Relaxed crystal structures

Sr2NiSi (R3m), relaxed in r2SCAN+rVV10:
{"group": "R3m", "cell": {"a": 4.108, "c": 24.652}, "sites": [["Sr", "3a", 0, 0, 0], ["Sr", "3a", 0, 0, 0.1692], ["Ni", "3a", 0, 0, 0.4179], ["Si", "3a", 0, 0, 0.7513]]}

Co2MnSi (Fm-3m), relaxed in r2SCAN+rVV10:
{"group": "Fm-3m", "cell": {"a": 5.569}, "sites": [["Co", "8c", 0.25, 0.25, 0.25], ["Mn", "4a", 0, 0, 0], ["Si", "4b", 0.5, 0.5, 0.5]]}

Co2FeSi (Fm-3m), relaxed in r2SCAN+rVV10:
{"group": "Fm-3m", "cell": {"a": 5.583}, "sites": [["Co", "8c", 0.25, 0.25, 0.25], ["Fe", "4a", 0, 0, 0], ["Si", "4b", 0.5, 0.5, 0.5]]}

Rh2MnSi (Fm-3m), relaxed in r2SCAN+rVV10:
{"group": "Fm-3m", "cell": {"a": 5.934}, "sites": [["Rh", "8c", 0.25, 0.25, 0.25], ["Mn", "4a", 0, 0, 0], ["Si", "4b", 0.5, 0.5, 0.5]]}

MnCoIrSi (F-43m), relaxed in r2SCAN+rVV10:
{"group": "F-43m", "cell": {"a": 5.812}, "sites": [["Co", "4c", 0.25, 0.25, 0.25], ["Ir", "4d", 0.75, 0.75, 0.75], ["Mn", "4a", 0, 0, 0], ["Si", "4b", 0.5, 0.5, 0.5]]}

FeCoRuSi (F-43m), relaxed in r2SCAN+rVV10:
{"group": "F-43m", "cell": {"a": 5.74}, "sites": [["Co", "4c", 0.25, 0.25, 0.25], ["Ru", "4d", 0.75, 0.75, 0.75], ["Fe", "4a", 0, 0, 0], ["Si", "4b", 0.5, 0.5, 0.5]]}
